Relaxed structures from a DFT study of CHCHNH2 adsorbed on Si-terminated NiSi2(111)

They can include metastable forms and reference structures, such as a clean host or a free molecule. Learned potentials proposed many of the starting structures, and made any amorphous part.

A slab (C2H4NNi36Si72), relaxed in rev-vdW-DF2 with the first 54 atoms held:
115
Lattice="11.5344 0 0 -5.7672 9.9891 0 0 0 27.5" pbc="T T F"
Si 0 2.22 6
Si 3.845 2.22 6
Si 7.69 2.22 6
Si -1.922 5.55 6
Si 1.922 5.55 6
Si 5.767 5.55 6
Si -3.845 8.879 6
Si 0 8.879 6
Si 3.845 8.879 6
Ni 1.922 1.11 6.785
Ni 5.767 1.11 6.785
Ni 9.612 1.11 6.785
Ni 0 4.44 6.785
Ni 3.845 4.44 6.785
Ni 7.69 4.44 6.785
Ni -1.922 7.769 6.785
Ni 1.922 7.769 6.785
Ni 5.767 7.769 6.785
Si 0 0 7.57
Si 3.845 0 7.57
Si 7.69 0 7.57
Si -1.922 3.33 7.57
Si 1.922 3.33 7.57
Si 5.767 3.33 7.57
Si -3.845 6.659 7.57
Si 0 6.659 7.57
Si 3.845 6.659 7.57
Si 1.922 1.11 9.139
Si 5.767 1.11 9.139
Si 9.612 1.11 9.139
Si 0 4.44 9.139
Si 3.845 4.44 9.139
Si 7.69 4.44 9.139
Si -1.922 7.769 9.139
Si 1.922 7.769 9.139
Si 5.767 7.769 9.139
Ni 0 0 9.924
Ni 3.845 0 9.924
Ni 7.69 0 9.924
Ni -1.922 3.33 9.924
Ni 1.922 3.33 9.924
Ni 5.767 3.33 9.924
Ni -3.845 6.659 9.924
Ni 0 6.659 9.924
Ni 3.845 6.659 9.924
Si 0 2.22 10.709
Si 3.845 2.22 10.709
Si 7.69 2.22 10.709
Si -1.922 5.55 10.709
Si 1.922 5.55 10.709
Si 5.767 5.55 10.709
Si -3.845 8.879 10.709
Si 0 8.879 10.709
Si 3.845 8.879 10.709
Si -1.889 3.309 12.274
Si 1.955 3.31 12.279
Si 5.799 3.309 12.273
Si -3.812 6.643 12.263
Si 0.035 6.639 12.274
Si 3.875 6.638 12.274
Si -5.734 9.973 12.273
Si -1.889 9.973 12.273
Si 1.955 9.97 12.277
Ni 0.035 2.199 13.069
Ni 3.88 2.199 13.067
Ni 7.724 2.203 13.062
Ni -1.893 5.532 13.054
Ni 1.957 5.527 13.071
Ni 5.808 5.533 13.055
Ni -3.809 8.858 13.059
Ni 0.032 8.857 13.06
Ni 3.883 8.856 13.059
Si 1.96 1.089 13.849
Si 0.034 4.42 13.836
Si 3.886 4.42 13.837
Si -1.887 7.747 13.849
Si 5.807 7.748 13.85
Si 5.807 1.087 13.851
Si 9.647 1.087 13.851
Si 7.727 4.42 13.852
Si 1.96 7.748 13.852
Si 7.745 2.193 15.444
Si -1.873 5.52 15.431
Si 5.823 5.518 15.432
Si 0.054 8.837 15.44
Si 3.901 8.837 15.44
Si -3.79 8.855 15.434
Si 0.05 2.185 15.47
Si 3.906 2.183 15.468
Si 1.977 5.504 15.478
Ni 1.978 1.074 16.147
Ni 0.036 4.411 16.115
Ni 3.915 4.408 16.116
Ni 5.833 1.067 16.155
Ni 9.656 1.068 16.157
Ni 7.743 4.41 16.162
Ni -1.873 7.739 16.157
Ni 1.978 7.736 16.156
Ni 5.827 7.738 16.158
Si -1.864 3.3 16.894
Si 5.815 3.3 16.892
Si -3.791 6.627 16.86
Si 0.047 6.616 16.889
Si 3.904 6.614 16.89
Si 1.976 9.949 16.866
Si -5.714 9.962 16.881
Si -1.869 9.962 16.883
Si 1.976 3.291 16.956
C 1.963 3.592 18.77
H 1.992 0.877 18.938
H 1.966 4.659 19.021
N 1.921 1.383 19.82
C 1.962 2.74 19.836
H 2.073 0.86 20.671
H 1.974 3.161 20.847

A slab (C2H4NNi36Si72), relaxed in rev-vdW-DF2 with the first 54 atoms held:
115
Lattice="11.5344 0 0 -5.7672 9.9891 0 0 0 27.5" pbc="T T F"
Si 0 2.22 6
Si 3.845 2.22 6
Si 7.69 2.22 6
Si -1.922 5.55 6
Si 1.922 5.55 6
Si 5.767 5.55 6
Si -3.845 8.879 6
Si 0 8.879 6
Si 3.845 8.879 6
Ni 1.922 1.11 6.785
Ni 5.767 1.11 6.785
Ni 9.612 1.11 6.785
Ni 0 4.44 6.785
Ni 3.845 4.44 6.785
Ni 7.69 4.44 6.785
Ni -1.922 7.769 6.785
Ni 1.922 7.769 6.785
Ni 5.767 7.769 6.785
Si 0 0 7.57
Si 3.845 0 7.57
Si 7.69 0 7.57
Si -1.922 3.33 7.57
Si 1.922 3.33 7.57
Si 5.767 3.33 7.57
Si -3.845 6.659 7.57
Si 0 6.659 7.57
Si 3.845 6.659 7.57
Si 1.922 1.11 9.139
Si 5.767 1.11 9.139
Si 9.612 1.11 9.139
Si 0 4.44 9.139
Si 3.845 4.44 9.139
Si 7.69 4.44 9.139
Si -1.922 7.769 9.139
Si 1.922 7.769 9.139
Si 5.767 7.769 9.139
Ni 0 0 9.924
Ni 3.845 0 9.924
Ni 7.69 0 9.924
Ni -1.922 3.33 9.924
Ni 1.922 3.33 9.924
Ni 5.767 3.33 9.924
Ni -3.845 6.659 9.924
Ni 0 6.659 9.924
Ni 3.845 6.659 9.924
Si 0 2.22 10.709
Si 3.845 2.22 10.709
Si 7.69 2.22 10.709
Si -1.922 5.55 10.709
Si 1.922 5.55 10.709
Si 5.767 5.55 10.709
Si -3.845 8.879 10.709
Si 0 8.879 10.709
Si 3.845 8.879 10.709
Si -1.889 3.309 12.272
Si 1.957 3.309 12.275
Si 5.8 3.31 12.278
Si -3.813 6.64 12.273
Si 0.034 6.64 12.263
Si 3.879 6.642 12.273
Si -5.733 9.97 12.277
Si -1.889 9.973 12.275
Si 1.957 9.97 12.273
Ni 0.035 2.203 13.062
Ni 3.882 2.2 13.071
Ni 7.726 2.197 13.063
Ni -1.881 5.532 13.054
Ni 1.953 5.532 13.056
Ni 5.802 5.531 13.064
Ni -3.805 8.857 13.062
Ni 0.036 8.852 13.057
Ni 3.878 8.857 13.063
Si 5.806 1.085 13.837
Si 3.88 4.42 13.835
Si 7.73 4.419 13.829
Si 1.959 1.087 13.854
Si 9.652 1.087 13.853
Si 0.038 4.42 13.852
Si -1.883 7.746 13.853
Si 1.959 7.746 13.853
Si 5.806 7.75 13.854
Si 0.06 2.195 15.446
Si -1.865 5.518 15.43
Si 1.976 5.519 15.434
Si -3.78 8.846 15.447
Si 0.055 8.846 15.434
Si 3.896 8.843 15.446
Si 3.906 2.19 15.478
Si 7.753 2.183 15.461
Si 5.824 5.523 15.463
Ni 5.827 1.066 16.118
Ni 3.89 4.417 16.116
Ni 7.759 4.413 16.11
Ni 1.975 1.075 16.159
Ni 9.678 1.073 16.159
Ni 0.055 4.411 16.162
Ni -1.863 7.734 16.163
Ni 1.976 7.736 16.163
Ni 5.825 7.746 16.161
Si -1.879 3.303 16.889
Si 1.987 3.307 16.894
Si 5.844 3.309 16.927
Si -3.791 6.613 16.889
Si 0.056 6.627 16.862
Si 3.9 6.618 16.892
Si -5.709 9.959 16.867
Si -1.853 9.961 16.895
Si 1.97 9.962 16.892
C 5.749 3.285 18.76
H 4.863 2.799 19.194
H 7.572 4.306 19.174
C 6.683 3.82 19.59
N 6.656 3.79 20.954
H 5.817 3.486 21.435
H 7.293 4.373 21.48

A slab (C2H4NNi36Si72), relaxed in rev-vdW-DF2 with the first 54 atoms held:
115
Lattice="11.5344 0 0 -5.7672 9.9891 0 0 0 27.5" pbc="T T F"
Si 0 2.22 6
Si 3.845 2.22 6
Si 7.69 2.22 6
Si -1.922 5.55 6
Si 1.922 5.55 6
Si 5.767 5.55 6
Si -3.845 8.879 6
Si 0 8.879 6
Si 3.845 8.879 6
Ni 1.922 1.11 6.785
Ni 5.767 1.11 6.785
Ni 9.612 1.11 6.785
Ni 0 4.44 6.785
Ni 3.845 4.44 6.785
Ni 7.69 4.44 6.785
Ni -1.922 7.769 6.785
Ni 1.922 7.769 6.785
Ni 5.767 7.769 6.785
Si 0 0 7.57
Si 3.845 0 7.57
Si 7.69 0 7.57
Si -1.922 3.33 7.57
Si 1.922 3.33 7.57
Si 5.767 3.33 7.57
Si -3.845 6.659 7.57
Si 0 6.659 7.57
Si 3.845 6.659 7.57
Si 1.922 1.11 9.139
Si 5.767 1.11 9.139
Si 9.612 1.11 9.139
Si 0 4.44 9.139
Si 3.845 4.44 9.139
Si 7.69 4.44 9.139
Si -1.922 7.769 9.139
Si 1.922 7.769 9.139
Si 5.767 7.769 9.139
Ni 0 0 9.924
Ni 3.845 0 9.924
Ni 7.69 0 9.924
Ni -1.922 3.33 9.924
Ni 1.922 3.33 9.924
Ni 5.767 3.33 9.924
Ni -3.845 6.659 9.924
Ni 0 6.659 9.924
Ni 3.845 6.659 9.924
Si 0 2.22 10.709
Si 3.845 2.22 10.709
Si 7.69 2.22 10.709
Si -1.922 5.55 10.709
Si 1.922 5.55 10.709
Si 5.767 5.55 10.709
Si -3.845 8.879 10.709
Si 0 8.879 10.709
Si 3.845 8.879 10.709
Si -1.887 3.311 12.277
Si 1.95 3.308 12.275
Si 5.803 3.307 12.275
Si -3.812 6.641 12.272
Si 0.022 6.65 12.273
Si 3.87 6.646 12.277
Si -5.731 9.97 12.278
Si -1.876 9.96 12.267
Si 1.963 9.971 12.276
Ni 3.882 2.176 13.045
Ni 1.933 5.54 13.043
Ni 0.037 2.198 13.069
Ni 7.726 2.201 13.057
Ni -1.897 5.535 13.068
Ni 5.805 5.534 13.063
Ni -3.794 8.859 13.052
Ni 0.052 8.865 13.092
Ni 3.883 8.859 13.069
Si 3.868 4.413 13.743
Si 1.96 1.08 13.848
Si 0.024 4.42 13.85
Si 5.816 7.758 13.825
Si 5.812 1.097 13.881
Si 9.65 1.088 13.857
Si 7.725 4.415 13.86
Si 1.975 7.744 13.885
Si -1.874 7.752 13.86
Si 3.882 2.162 15.426
Si 7.775 2.179 15.438
Si 1.934 5.509 15.433
Si 5.806 5.529 15.448
Si -3.77 8.843 15.43
Si 0.064 2.187 15.458
Si -1.888 5.526 15.452
Si 0.094 8.863 15.479
Si 3.91 8.851 15.475
Ni 3.85 4.381 15.98
Ni 5.843 7.745 16.11
Ni 1.978 1.06 16.159
Ni 5.84 1.115 16.21
Ni 9.677 1.081 16.169
Ni 0.019 4.407 16.161
Ni 7.72 4.408 16.179
Ni 2.018 7.719 16.207
Ni -1.836 7.75 16.171
Si -1.887 3.3 16.895
Si 1.978 3.311 16.896
Si 5.775 3.361 16.853
Si 3.945 6.529 16.918
Si -3.78 6.64 16.896
Si 0.081 6.623 16.897
Si -5.704 9.939 16.891
Si -1.857 9.974 16.887
Si 1.991 9.953 16.929
H 4.086 3.479 18.624
C 4.562 6.255 18.688
N 5.07 3.792 18.751
C 5.087 5.164 19.275
H 4.675 7.17 19.283
H 5.52 3.159 19.424
H 5.598 5.228 20.238

A slab (C2H4NNi36Si72), relaxed in rev-vdW-DF2 with the first 54 atoms held:
115
Lattice="11.5344 0 0 -5.7672 9.9891 0 0 0 27.5" pbc="T T F"
Si 0 2.22 6
Si 3.845 2.22 6
Si 7.69 2.22 6
Si -1.922 5.55 6
Si 1.922 5.55 6
Si 5.767 5.55 6
Si -3.845 8.879 6
Si 0 8.879 6
Si 3.845 8.879 6
Ni 1.922 1.11 6.785
Ni 5.767 1.11 6.785
Ni 9.612 1.11 6.785
Ni 0 4.44 6.785
Ni 3.845 4.44 6.785
Ni 7.69 4.44 6.785
Ni -1.922 7.769 6.785
Ni 1.922 7.769 6.785
Ni 5.767 7.769 6.785
Si 0 0 7.57
Si 3.845 0 7.57
Si 7.69 0 7.57
Si -1.922 3.33 7.57
Si 1.922 3.33 7.57
Si 5.767 3.33 7.57
Si -3.845 6.659 7.57
Si 0 6.659 7.57
Si 3.845 6.659 7.57
Si 1.922 1.11 9.139
Si 5.767 1.11 9.139
Si 9.612 1.11 9.139
Si 0 4.44 9.139
Si 3.845 4.44 9.139
Si 7.69 4.44 9.139
Si -1.922 7.769 9.139
Si 1.922 7.769 9.139
Si 5.767 7.769 9.139
Ni 0 0 9.924
Ni 3.845 0 9.924
Ni 7.69 0 9.924
Ni -1.922 3.33 9.924
Ni 1.922 3.33 9.924
Ni 5.767 3.33 9.924
Ni -3.845 6.659 9.924
Ni 0 6.659 9.924
Ni 3.845 6.659 9.924
Si 0 2.22 10.709
Si 3.845 2.22 10.709
Si 7.69 2.22 10.709
Si -1.922 5.55 10.709
Si 1.922 5.55 10.709
Si 5.767 5.55 10.709
Si -3.845 8.879 10.709
Si 0 8.879 10.709
Si 3.845 8.879 10.709
Si -1.887 3.312 12.273
Si 1.956 3.31 12.277
Si 5.801 3.311 12.274
Si -3.811 6.64 12.278
Si 0.032 6.638 12.272
Si 3.877 6.637 12.272
Si -5.733 9.97 12.275
Si -1.891 9.968 12.274
Si 1.954 9.968 12.264
Ni 0.033 2.198 13.063
Ni 3.884 2.197 13.062
Ni 7.727 2.191 13.053
Ni -1.885 5.529 13.065
Ni 1.957 5.532 13.062
Ni 5.802 5.528 13.064
Ni -3.809 8.858 13.068
Ni 0.038 8.859 13.06
Ni 3.876 8.859 13.055
Si 5.809 1.087 13.849
Si 7.728 4.414 13.827
Si -1.884 7.746 13.845
Si 5.803 7.747 13.836
Si 1.961 1.09 13.855
Si 9.649 1.086 13.853
Si 0.039 4.418 13.854
Si 3.882 4.419 13.853
Si 1.961 7.747 13.854
Si 0.052 2.186 15.447
Si 3.908 2.187 15.445
Si 7.75 2.19 15.428
Si 1.981 5.524 15.445
Si 0.055 8.847 15.436
Si 3.894 8.851 15.432
Si -1.861 5.518 15.466
Si 5.824 5.52 15.466
Si -3.79 8.847 15.467
Ni 7.75 4.397 16.105
Ni -1.862 7.744 16.133
Ni 5.81 7.749 16.116
Ni 1.981 1.082 16.163
Ni 5.834 1.081 16.156
Ni 9.664 1.08 16.164
Ni 0.066 4.405 16.16
Ni 3.896 4.405 16.16
Ni 1.976 7.741 16.164
Si -1.878 3.309 16.895
Si 1.98 3.299 16.869
Si 5.839 3.31 16.889
Si 0.045 6.633 16.895
Si 3.909 6.635 16.894
Si -5.722 9.947 16.889
Si -1.847 9.955 16.874
Si 1.98 9.96 16.863
Si -3.792 6.613 16.95
H -3.571 9.213 18.612
C 7.615 6.503 18.786
H 7.532 5.485 19.178
N -3.931 8.839 19.491
C -3.992 7.501 19.715
H -3.885 9.475 20.278
H -4.15 7.241 20.767

A slab (C2H4NNi36Si72), relaxed in rev-vdW-DF2 with the first 54 atoms held:
115
Lattice="11.5344 0 0 -5.7672 9.9891 0 0 0 27.5" pbc="T T F"
Si 0 2.22 6
Si 3.845 2.22 6
Si 7.69 2.22 6
Si -1.922 5.55 6
Si 1.922 5.55 6
Si 5.767 5.55 6
Si -3.845 8.879 6
Si 0 8.879 6
Si 3.845 8.879 6
Ni 1.922 1.11 6.785
Ni 5.767 1.11 6.785
Ni 9.612 1.11 6.785
Ni 0 4.44 6.785
Ni 3.845 4.44 6.785
Ni 7.69 4.44 6.785
Ni -1.922 7.769 6.785
Ni 1.922 7.769 6.785
Ni 5.767 7.769 6.785
Si 0 0 7.57
Si 3.845 0 7.57
Si 7.69 0 7.57
Si -1.922 3.33 7.57
Si 1.922 3.33 7.57
Si 5.767 3.33 7.57
Si -3.845 6.659 7.57
Si 0 6.659 7.57
Si 3.845 6.659 7.57
Si 1.922 1.11 9.139
Si 5.767 1.11 9.139
Si 9.612 1.11 9.139
Si 0 4.44 9.139
Si 3.845 4.44 9.139
Si 7.69 4.44 9.139
Si -1.922 7.769 9.139
Si 1.922 7.769 9.139
Si 5.767 7.769 9.139
Ni 0 0 9.924
Ni 3.845 0 9.924
Ni 7.69 0 9.924
Ni -1.922 3.33 9.924
Ni 1.922 3.33 9.924
Ni 5.767 3.33 9.924
Ni -3.845 6.659 9.924
Ni 0 6.659 9.924
Ni 3.845 6.659 9.924
Si 0 2.22 10.709
Si 3.845 2.22 10.709
Si 7.69 2.22 10.709
Si -1.922 5.55 10.709
Si 1.922 5.55 10.709
Si 5.767 5.55 10.709
Si -3.845 8.879 10.709
Si 0 8.879 10.709
Si 3.845 8.879 10.709
Si -1.904 3.307 12.269
Si 1.957 3.309 12.28
Si 5.804 3.31 12.281
Si -3.81 6.643 12.271
Si 0.031 6.641 12.274
Si 3.881 6.64 12.271
Si -5.738 9.976 12.274
Si -1.885 9.977 12.278
Si 1.953 9.97 12.272
Ni 0.015 2.211 13.049
Ni 3.877 8.858 13.049
Ni 3.888 2.201 13.074
Ni 7.722 2.187 13.088
Ni -1.893 5.522 13.057
Ni 1.957 5.532 13.053
Ni 5.813 5.537 13.063
Ni -3.81 8.865 13.057
Ni 0.037 8.861 13.06
Si 1.948 1.106 13.825
Si 3.889 4.428 13.847
Si -1.887 7.746 13.825
Si 5.799 1.08 13.888
Si 9.652 1.08 13.879
Si 0.035 4.42 13.852
Si 7.726 4.41 13.866
Si 1.961 7.75 13.852
Si 5.806 7.754 13.852
Si 0.029 2.202 15.428
Si -1.875 5.51 15.439
Si 1.985 5.522 15.424
Si 5.859 5.537 15.449
Si 3.874 8.823 15.425
Si -3.782 8.874 15.422
Si 3.916 2.2 15.474
Si 7.756 2.157 15.479
Si 0.068 8.84 15.451
Ni 1.961 1.157 16.095
Ni 3.937 4.444 16.146
Ni -1.867 7.734 16.103
Ni 9.704 1.035 16.2
Ni 5.815 1.055 16.209
Ni 0.051 4.414 16.158
Ni 7.759 4.384 16.174
Ni 1.973 7.719 16.164
Ni 5.842 7.768 16.159
Si -1.853 3.276 16.918
Si 5.827 3.29 16.906
Si 2.003 3.367 16.879
Si -3.776 6.632 16.912
Si 0.035 6.635 16.874
Si 3.922 6.656 16.883
Si -1.921 9.935 16.935
Si 1.989 9.941 16.921
Si -5.663 9.929 17.003
C 1.451 0.68 18.064
C -3.095 9.98 18.631
H 1.122 1.529 18.683
H -3.242 8.898 18.811
H 3.362 1.612 19.688
N 3.159 0.618 19.817
H 3.976 0.153 20.213
